Relaxed crystal structures

GdCu2O4 (C2/c), relaxed in r2SCAN+U:
{"group": "C2/c", "cell": {"a": 7.889, "b": 9.617, "c": 5.659, "beta": 133.35}, "sites": [["Gd", "4e", 0, 0.3755, 0.25], ["Cu", "4a", 0, 0, 0], ["Cu", "4c", 0.25, 0.25, 0], ["O", "8f", 0.1545, 0.1788, 0.194], ["O", "8f", 0.2143, 0.4248, 0.0992]]}

Cu3MgFe2O8 (C2/m), relaxed in r2SCAN+U:
{"group": "C2/m", "cell": {"a": 10.291, "b": 5.817, "c": 5.794, "beta": 124.53}, "sites": [["Mg", "2a", 0, 0, 0], ["Cu", "2c", 0, 0, 0.5], ["Cu", "4f", 0.25, 0.25, 0.5], ["Fe", "4i", 0.3864, 0, 0.1426], ["O", "4i", 0.2672, 0, 0.7513], ["O", "4i", 0.2455, 0, 0.2574], ["O", "8j", 0.0141, 0.2366, 0.273]]}
